Relaxed structures from a DFT study of Te on Mo's site at the top of the slip by 1/2[1-11] on (110) in Mo (Im-3m)

They can include metastable forms and reference structures, such as a clean host or a free molecule. Learned potentials proposed many of the starting structures, and made any amorphous part.

A guest at one site (Mo119Te), relaxed in r2SCAN with the slip held:
120
Lattice="7.2765 -5.1453 0 1.8191 10.2905 0 0.4548 -1.2863 22.4573" pbc="T T T"
Mo 5.456 -3.859 1.023
Mo 1.819 -1.285 1.023
Mo 4.549 -1.287 1.025
Mo 7.277 -1.287 1.022
Mo 0.909 1.287 1.024
Mo 3.638 1.286 1.023
Mo 6.367 1.286 1.026
Mo 2.728 3.859 1.023
Mo 5.457 3.859 1.019
Mo 8.187 3.859 1.024
Mo 1.819 6.432 1.017
Mo 4.548 6.431 1.027
Mo 7.278 -5.146 3.248
Mo 5.457 -0.001 3.249
Mo 1.818 2.574 3.247
Mo 7.275 2.571 3.242
Mo 3.638 5.148 3.243
Mo 3.64 -2.57 3.25
Mo 6.366 -2.573 3.25
Mo 2.73 0 3.251
Mo 8.187 -0.002 3.252
Mo 4.545 2.573 3.25
Mo 6.37 5.143 3.251
Mo 2.727 7.719 3.253
Mo 5.457 -3.861 5.474
Mo 1.824 -1.289 5.471
Mo 4.548 -1.286 5.492
Mo 7.271 -1.284 5.472
Mo 0.91 1.287 5.475
Mo 3.639 1.289 5.472
Mo 6.365 1.291 5.472
Mo 2.727 3.858 5.473
Mo 5.457 3.859 5.477
Mo 8.187 3.861 5.474
Mo 1.819 6.431 5.472
Mo 4.55 6.428 5.473
Mo 7.279 -5.174 7.678
Mo 3.645 -2.586 7.69
Mo 6.352 -2.565 7.7
Mo 2.745 -0.006 7.697
Mo 5.452 0.011 7.69
Mo 8.174 0.012 7.691
Mo 1.816 2.599 7.678
Mo 4.549 2.577 7.697
Mo 7.28 2.572 7.695
Mo 3.632 5.146 7.695
Mo 6.365 5.142 7.697
Mo 2.741 7.707 7.692
Mo 5.415 -3.866 9.947
Mo 1.846 -1.398 9.912
Mo 4.547 -1.289 9.92
Mo 7.252 -1.173 9.915
Mo 3.685 1.288 9.941
Mo 6.371 1.307 9.91
Mo 8.172 3.799 9.925
Mo 2.74 3.917 9.924
Mo 5.454 3.863 9.925
Mo 1.818 6.432 9.945
Mo 4.542 6.415 9.912
Te 0.913 1.286 9.955
Mo 6.823 -3.804 12.378
Mo 3.183 -1.293 12.361
Mo 5.91 -1.274 12.359
Mo 2.267 1.237 12.379
Mo 4.998 1.299 12.359
Mo 7.717 1.275 12.354
Mo 1.389 3.902 12.389
Mo 4.096 3.851 12.362
Mo 6.821 3.861 12.363
Mo 3.201 6.439 12.355
Mo 5.919 6.417 12.359
Mo 2.249 8.962 12.387
Mo 5.004 -2.574 14.581
Mo 7.727 -2.57 14.586
Mo 1.368 -0.001 14.588
Mo 4.091 0.001 14.579
Mo 6.816 0.003 14.586
Mo 3.181 2.57 14.575
Mo 5.916 2.575 14.583
Mo 8.645 2.572 14.577
Mo 2.272 5.145 14.577
Mo 4.998 5.143 14.583
Mo 7.735 5.147 14.573
Mo 4.098 7.715 14.584
Mo 6.822 -3.858 16.801
Mo 3.187 -1.285 16.803
Mo 5.907 -1.286 16.802
Mo 2.273 1.288 16.799
Mo 4.999 1.29 16.803
Mo 7.73 1.283 16.802
Mo 1.367 3.858 16.8
Mo 4.094 3.862 16.804
Mo 6.824 3.856 16.804
Mo 3.184 6.433 16.804
Mo 5.916 6.428 16.801
Mo 2.272 9.005 16.799
Mo 5.003 -2.573 19.03
Mo 7.73 -2.573 19.028
Mo 1.365 -0.001 19.03
Mo 4.093 0 19.028
Mo 6.823 0 19.027
Mo 3.184 2.573 19.031
Mo 5.912 2.573 19.027
Mo 8.641 2.572 19.03
Mo 2.274 5.146 19.03
Mo 5.003 5.146 19.03
Mo 7.73 5.145 19.029
Mo 4.092 7.717 19.025
Mo 6.823 -3.858 21.254
Mo 3.183 -1.288 21.255
Mo 5.911 -1.286 21.253
Mo 2.273 1.286 21.253
Mo 5.004 1.286 21.255
Mo 7.73 1.288 21.252
Mo 1.363 3.859 21.255
Mo 4.092 3.858 21.252
Mo 6.821 3.859 21.255
Mo 3.186 6.431 21.255
Mo 5.912 6.433 21.253
Mo 2.275 9.005 21.252

A guest at one site (Mo119Te), relaxed in r2SCAN with the slip held:
120
Lattice="7.2765 -5.1453 0 1.8191 10.2905 0 0.4548 -1.2863 22.4573" pbc="T T T"
Mo 5.455 -3.859 1.021
Mo 1.822 -1.287 1.019
Mo 4.547 -1.29 1.02
Mo 7.279 -1.289 1.022
Mo 0.91 1.286 1.021
Mo 3.635 1.287 1.022
Mo 6.365 1.283 1.014
Mo 2.731 3.862 1.012
Mo 5.461 3.857 1.021
Mo 8.186 3.859 1.021
Mo 1.817 6.435 1.024
Mo 4.548 6.434 1.02
Mo 7.277 -5.146 3.234
Mo 6.363 -2.57 3.241
Mo 2.734 -0.002 3.238
Mo 5.46 0.003 3.245
Mo 8.186 -0.001 3.245
Mo 1.819 2.571 3.249
Mo 4.548 2.573 3.247
Mo 7.277 2.575 3.249
Mo 3.637 5.143 3.245
Mo 6.361 5.147 3.239
Mo 2.732 7.714 3.241
Mo 3.638 -2.572 3.263
Mo 0.928 1.308 5.428
Mo 8.168 3.836 5.43
Mo 5.45 -3.851 5.469
Mo 1.827 -1.294 5.469
Mo 4.549 -1.283 5.473
Mo 7.273 -1.275 5.472
Mo 3.649 1.284 5.473
Mo 6.36 1.278 5.471
Mo 2.735 3.867 5.47
Mo 5.446 3.862 5.473
Mo 1.823 6.42 5.471
Mo 4.545 6.429 5.474
Te 7.278 -5.145 7.737
Mo 3.639 -2.573 7.709
Mo 6.346 -2.521 7.702
Mo 2.78 0.001 7.703
Mo 5.466 0.01 7.704
Mo 8.186 0 7.702
Mo 7.267 2.547 7.694
Mo 1.828 2.599 7.696
Mo 4.547 2.573 7.699
Mo 3.629 5.135 7.705
Mo 6.317 5.143 7.702
Mo 2.747 7.666 7.703
Mo 4.553 -1.303 9.943
Mo 7.267 -1.277 9.924
Mo 3.65 1.287 9.921
Mo 6.356 1.295 9.93
Mo 2.742 3.855 9.935
Mo 5.445 3.851 9.923
Mo 1.825 6.423 9.924
Mo 4.543 6.445 9.944
Mo 5.416 -3.879 9.954
Mo 1.859 -1.272 9.954
Mo 0.916 1.348 9.99
Mo 8.184 3.809 9.995
Mo 6.832 -3.87 12.381
Mo 3.155 -1.294 12.36
Mo 5.911 -1.272 12.358
Mo 2.278 1.29 12.368
Mo 4.999 1.272 12.352
Mo 7.735 1.288 12.353
Mo 1.36 3.852 12.351
Mo 4.1 3.875 12.356
Mo 6.819 3.853 12.366
Mo 3.184 6.419 12.356
Mo 5.942 6.446 12.362
Mo 2.26 9.011 12.389
Mo 5.001 -2.57 14.582
Mo 7.73 -2.572 14.579
Mo 1.368 -0.004 14.584
Mo 4.095 0 14.584
Mo 6.823 0.001 14.576
Mo 3.185 2.572 14.576
Mo 5.911 2.574 14.578
Mo 8.644 2.572 14.579
Mo 2.272 5.144 14.578
Mo 4.999 5.145 14.582
Mo 7.726 5.151 14.587
Mo 4.095 7.714 14.585
Mo 6.82 -3.86 16.799
Mo 3.184 -1.286 16.799
Mo 5.913 -1.286 16.801
Mo 2.274 1.289 16.801
Mo 5.002 1.286 16.798
Mo 7.731 1.286 16.799
Mo 1.365 3.858 16.797
Mo 4.095 3.859 16.8
Mo 6.821 3.856 16.797
Mo 3.183 6.431 16.799
Mo 5.911 6.434 16.802
Mo 2.274 9.005 16.802
Mo 5.002 -2.572 19.025
Mo 7.731 -2.571 19.029
Mo 1.365 -0.002 19.026
Mo 4.095 0.001 19.028
Mo 6.823 0.001 19.023
Mo 3.182 2.571 19.025
Mo 5.912 2.574 19.028
Mo 8.639 2.572 19.026
Mo 2.275 5.144 19.027
Mo 5.002 5.143 19.024
Mo 7.732 5.147 19.027
Mo 4.092 7.717 19.028
Mo 5.003 1.285 21.244
Mo 1.363 3.858 21.244
Mo 3.183 6.431 21.249
Mo 6.822 -3.86 21.25
Mo 3.183 -1.287 21.251
Mo 5.913 -1.286 21.254
Mo 2.274 1.287 21.251
Mo 7.732 1.287 21.25
Mo 4.093 3.86 21.254
Mo 6.821 3.859 21.251
Mo 5.913 6.432 21.253
Mo 2.274 9.006 21.252

A guest at one site (Mo119Te), relaxed in r2SCAN with the slip held:
120
Lattice="7.2765 -5.1453 0 1.8191 10.2905 0 0.4548 -1.2863 22.4573" pbc="T T T"
Mo 5.451 -3.858 1.01
Mo 1.823 -1.289 1.012
Mo 4.548 -1.286 1.034
Mo 7.272 -1.283 1.013
Mo 0.911 1.286 1.007
Mo 3.645 1.285 1.01
Mo 6.37 1.289 1.019
Mo 2.728 3.857 1.019
Mo 5.457 3.86 1.018
Mo 8.187 3.86 1.02
Mo 1.818 6.432 1.018
Mo 4.546 6.429 1.02
Mo 7.256 -5.171 3.199
Mo 3.635 -2.575 3.241
Mo 6.361 -2.568 3.237
Mo 2.737 -0.008 3.236
Mo 5.461 0.003 3.242
Mo 8.183 0.011 3.248
Mo 1.838 2.598 3.201
Mo 4.559 2.572 3.245
Mo 7.269 2.566 3.246
Mo 6.354 5.146 3.246
Mo 3.645 5.153 3.246
Mo 2.733 7.707 3.248
Mo 5.399 -3.857 5.48
Mo 1.839 -1.334 5.483
Mo 4.548 -1.287 5.485
Mo 7.257 -1.237 5.486
Te 0.909 1.287 5.484
Mo 3.697 1.285 5.479
Mo 6.374 1.295 5.481
Mo 8.17 3.839 5.485
Mo 2.745 3.878 5.484
Mo 5.457 3.859 5.485
Mo 1.819 6.431 5.48
Mo 4.54 6.422 5.482
Mo 3.632 -2.573 7.714
Mo 6.364 -2.574 7.726
Mo 2.734 0.001 7.726
Mo 5.464 0.001 7.714
Mo 8.18 0.01 7.711
Mo 4.564 2.57 7.714
Mo 7.273 2.565 7.712
Mo 6.351 5.149 7.713
Mo 3.64 5.153 7.713
Mo 2.735 7.707 7.71
Mo 7.254 -5.165 7.766
Mo 1.841 2.593 7.766
Mo 1.822 -1.284 9.94
Mo 4.549 -1.289 9.905
Mo 7.274 -1.286 9.941
Mo 6.37 1.285 9.934
Mo 2.73 3.858 9.921
Mo 5.455 3.863 9.925
Mo 8.183 3.861 9.918
Mo 1.817 6.434 9.933
Mo 4.543 6.434 9.935
Mo 5.443 -3.85 9.954
Mo 0.911 1.283 9.961
Mo 3.656 1.273 9.952
Mo 2.279 9.002 12.349
Mo 6.819 -3.858 12.371
Mo 3.19 -1.282 12.359
Mo 5.9 -1.289 12.357
Mo 2.275 1.292 12.366
Mo 5.006 1.296 12.371
Mo 7.731 1.282 12.36
Mo 1.361 3.863 12.351
Mo 4.094 3.853 12.351
Mo 6.826 3.862 12.352
Mo 3.184 6.431 12.361
Mo 5.909 6.421 12.369
Mo 5.002 -2.571 14.579
Mo 7.731 -2.573 14.575
Mo 1.364 0 14.579
Mo 4.092 0 14.576
Mo 6.823 -0.003 14.579
Mo 3.182 2.575 14.581
Mo 5.913 2.572 14.578
Mo 8.639 2.573 14.576
Mo 2.275 5.145 14.575
Mo 5.004 5.146 14.579
Mo 7.733 5.143 14.576
Mo 4.092 7.72 14.574
Mo 6.822 -3.859 16.797
Mo 3.183 -1.287 16.797
Mo 5.912 -1.286 16.794
Mo 2.273 1.286 16.796
Mo 5.005 1.287 16.798
Mo 7.733 1.287 16.794
Mo 1.364 3.86 16.799
Mo 4.092 3.857 16.794
Mo 6.821 3.859 16.798
Mo 3.185 6.431 16.797
Mo 5.911 6.43 16.794
Mo 2.274 9.004 16.795
Mo 5.003 -2.573 19.026
Mo 7.731 -2.572 19.023
Mo 1.364 0 19.025
Mo 4.093 -0.001 19.023
Mo 6.822 0 19.026
Mo 3.184 2.572 19.024
Mo 5.912 2.573 19.017
Mo 8.641 2.573 19.024
Mo 2.274 5.146 19.016
Mo 5.002 5.145 19.027
Mo 7.731 5.145 19.022
Mo 4.093 7.718 19.023
Mo 6.821 -3.859 21.249
Mo 3.185 -1.286 21.249
Mo 5.912 -1.29 21.247
Mo 2.274 1.288 21.248
Mo 7.729 1.283 21.24
Mo 4.094 3.862 21.241
Mo 5.913 6.435 21.247
Mo 2.274 9.004 21.249
Mo 5 1.286 21.251
Mo 1.366 3.857 21.251
Mo 6.824 3.858 21.251
Mo 3.183 6.434 21.252

A guest at one site (Mo119Te), relaxed in r2SCAN with the slip held:
120
Lattice="7.2765 -5.1453 0 1.8191 10.2905 0 0.4548 -1.2863 22.4573" pbc="T T T"
Mo 5.45 -3.855 1.01
Mo 1.827 -1.292 1.009
Mo 4.55 -1.283 1.015
Mo 7.272 -1.276 1.02
Mo 0.928 1.313 0.973
Mo 3.649 1.286 1.018
Mo 6.36 1.279 1.016
Mo 8.169 3.833 0.974
Mo 2.735 3.867 1.017
Mo 5.446 3.859 1.018
Mo 1.823 6.42 1.019
Mo 4.545 6.429 1.015
Te 7.276 -5.146 3.258
Mo 3.638 -2.573 3.254
Mo 6.349 -2.523 3.254
Mo 2.784 -0.001 3.251
Mo 5.464 0.009 3.254
Mo 8.186 0 3.252
Mo 1.835 2.595 3.254
Mo 4.548 2.573 3.253
Mo 7.26 2.551 3.254
Mo 3.631 5.136 3.255
Mo 6.311 5.147 3.25
Mo 2.748 7.667 3.254
Mo 5.45 -3.851 5.503
Mo 1.826 -1.293 5.501
Mo 4.552 -1.284 5.494
Mo 7.272 -1.276 5.489
Mo 0.931 1.313 5.534
Mo 3.649 1.286 5.491
Mo 6.362 1.277 5.491
Mo 8.165 3.833 5.534
Mo 2.734 3.868 5.49
Mo 5.447 3.859 5.491
Mo 1.823 6.421 5.489
Mo 4.544 6.429 5.493
Mo 7.277 -5.145 7.725
Mo 3.639 -2.573 7.696
Mo 6.366 -2.569 7.719
Mo 2.736 -0.001 7.72
Mo 5.457 0.003 7.711
Mo 8.186 0 7.712
Mo 1.819 2.574 7.711
Mo 4.548 2.573 7.713
Mo 7.277 2.571 7.71
Mo 3.637 5.142 7.711
Mo 6.36 5.147 7.719
Mo 2.731 7.714 7.719
Mo 5.455 -3.856 9.929
Mo 1.822 -1.292 9.927
Mo 4.55 -1.292 9.931
Mo 7.277 -1.285 9.925
Mo 0.907 1.289 9.929
Mo 3.63 1.291 9.927
Mo 6.364 1.289 9.944
Mo 2.732 3.861 9.943
Mo 5.465 3.855 9.924
Mo 8.189 3.853 9.929
Mo 1.818 6.431 9.926
Mo 4.546 6.436 9.932
Mo 6.823 -3.862 12.355
Mo 3.181 -1.289 12.352
Mo 5.915 -1.283 12.357
Mo 2.281 1.284 12.358
Mo 5.007 1.278 12.36
Mo 7.734 1.289 12.367
Mo 1.363 3.853 12.361
Mo 4.09 3.865 12.361
Mo 6.816 3.861 12.352
Mo 3.18 6.429 12.352
Mo 5.912 6.436 12.356
Mo 2.271 9.011 12.357
Mo 5.003 -2.572 14.571
Mo 7.732 -2.573 14.577
Mo 1.365 -0.002 14.573
Mo 4.094 0 14.576
Mo 6.823 0 14.574
Mo 3.184 2.571 14.574
Mo 5.91 2.575 14.579
Mo 8.639 2.574 14.573
Mo 2.275 5.146 14.579
Mo 5.003 5.145 14.571
Mo 7.731 5.147 14.575
Mo 4.092 7.717 14.574
Mo 6.821 -3.86 16.792
Mo 3.183 -1.287 16.793
Mo 5.913 -1.286 16.797
Mo 2.274 1.287 16.794
Mo 5.003 1.285 16.787
Mo 7.732 1.288 16.795
Mo 1.365 3.857 16.787
Mo 4.093 3.86 16.798
Mo 6.821 3.859 16.792
Mo 3.183 6.431 16.792
Mo 5.912 6.433 16.795
Mo 2.274 9.005 16.795
Mo 5.001 -2.576 19.02
Mo 7.733 -2.575 19.024
Mo 1.365 0 19.021
Mo 4.091 0.001 19.024
Mo 6.819 -0.002 19.014
Mo 3.185 2.575 19.015
Mo 5.915 2.572 19.025
Mo 8.641 2.572 19.022
Mo 2.273 5.149 19.025
Mo 5.003 5.147 19.02
Mo 7.73 5.146 19.021
Mo 4.095 7.717 19.022
Mo 6.818 -3.855 21.241
Mo 3.188 -1.288 21.239
Mo 5.915 -1.283 21.249
Mo 2.274 1.286 21.248
Mo 5.002 1.286 21.247
Mo 7.732 1.287 21.248
Mo 1.365 3.859 21.247
Mo 4.09 3.857 21.248
Mo 6.816 3.861 21.24
Mo 3.187 6.427 21.241
Mo 2.274 9.004 21.234
Mo 5.912 6.431 21.263

A guest at one site (Mo119Te), relaxed in r2SCAN with the slip held:
120
Lattice="7.2765 -5.1453 0 1.8191 10.2905 0 0.4548 -1.2863 22.4573" pbc="T T T"
Mo 5.402 -3.859 1.026
Mo 1.837 -1.338 1.025
Mo 4.548 -1.287 1.026
Mo 7.256 -1.233 1.027
Te 0.91 1.288 1.023
Mo 3.694 1.286 1.025
Mo 6.373 1.296 1.025
Mo 8.172 3.836 1.026
Mo 2.744 3.88 1.026
Mo 5.457 3.859 1.026
Mo 1.819 6.431 1.025
Mo 4.542 6.422 1.026
Mo 7.256 -5.171 3.304
Mo 3.636 -2.576 3.264
Mo 6.359 -2.566 3.27
Mo 2.735 -0.006 3.268
Mo 5.459 0.003 3.264
Mo 8.182 0.011 3.26
Mo 1.839 2.599 3.303
Mo 4.559 2.572 3.261
Mo 7.271 2.565 3.261
Mo 6.356 5.145 3.261
Mo 3.644 5.153 3.262
Mo 2.734 7.706 3.259
Mo 5.453 -3.857 5.498
Mo 1.821 -1.29 5.495
Mo 4.547 -1.286 5.474
Mo 7.274 -1.282 5.496
Mo 0.909 1.286 5.501
Mo 3.643 1.285 5.497
Mo 6.369 1.29 5.489
Mo 2.727 3.858 5.489
Mo 5.457 3.859 5.491
Mo 8.188 3.859 5.489
Mo 1.819 6.432 5.491
Mo 4.546 6.427 5.489
Mo 7.277 -5.146 7.71
Mo 3.639 -2.569 7.71
Mo 6.366 -2.572 7.709
Mo 2.73 -0.001 7.709
Mo 5.455 -0.002 7.71
Mo 8.187 -0.003 7.707
Mo 1.819 2.574 7.711
Mo 4.544 2.575 7.706
Mo 7.274 2.57 7.719
Mo 3.641 5.148 7.72
Mo 6.371 5.144 7.706
Mo 2.728 7.718 7.708
Mo 5.459 -3.858 9.924
Mo 1.82 -1.287 9.928
Mo 4.547 -1.288 9.923
Mo 7.277 -1.279 9.928
Mo 0.909 1.284 9.926
Mo 3.639 1.287 9.929
Mo 6.365 1.29 9.92
Mo 2.724 3.854 9.93
Mo 5.459 3.862 9.94
Mo 8.187 3.858 9.929
Mo 1.819 6.434 9.94
Mo 4.55 6.423 9.922
Mo 5.912 -1.29 12.349
Mo 5.91 6.43 12.348
Mo 6.822 -3.859 12.353
Mo 3.184 -1.285 12.354
Mo 2.273 1.29 12.354
Mo 5.004 1.287 12.353
Mo 7.733 1.283 12.355
Mo 1.364 3.858 12.361
Mo 4.092 3.859 12.355
Mo 6.823 3.859 12.363
Mo 3.184 6.435 12.361
Mo 2.274 9.005 12.354
Mo 5.004 -2.573 14.573
Mo 7.73 -2.572 14.572
Mo 1.363 0 14.573
Mo 4.094 0 14.57
Mo 6.821 0.001 14.574
Mo 3.183 2.572 14.573
Mo 5.912 2.572 14.566
Mo 8.642 2.572 14.575
Mo 2.275 5.146 14.567
Mo 5.003 5.146 14.576
Mo 7.731 5.145 14.571
Mo 4.094 7.718 14.57
Mo 6.82 -3.859 16.792
Mo 3.186 -1.287 16.791
Mo 5.91 -1.288 16.791
Mo 2.274 1.287 16.79
Mo 5.001 1.287 16.794
Mo 7.73 1.283 16.784
Mo 1.365 3.856 16.794
Mo 4.094 3.862 16.785
Mo 6.824 3.858 16.794
Mo 3.184 6.434 16.795
Mo 5.914 6.434 16.79
Mo 2.274 9.004 16.792
Mo 5.003 -2.573 19.034
Mo 7.728 -2.568 19.014
Mo 1.365 0 19.008
Mo 4.098 -0.002 19.012
Mo 6.825 0.004 19.021
Mo 3.182 2.571 19.019
Mo 5.912 2.573 19.019
Mo 8.643 2.574 19.021
Mo 2.273 5.145 19.021
Mo 5.001 5.142 19.021
Mo 7.726 5.148 19.013
Mo 4.096 7.713 19.013
Mo 6.814 -3.854 21.237
Mo 3.193 -1.293 21.235
Mo 5.914 -1.282 21.243
Mo 2.293 1.314 21.202
Mo 5.012 1.287 21.246
Mo 7.724 1.279 21.246
Mo 1.362 3.87 21.247
Mo 4.099 3.867 21.245
Mo 6.812 3.859 21.247
Mo 3.188 6.421 21.247
Mo 5.909 6.428 21.244
Mo 2.254 8.976 21.202
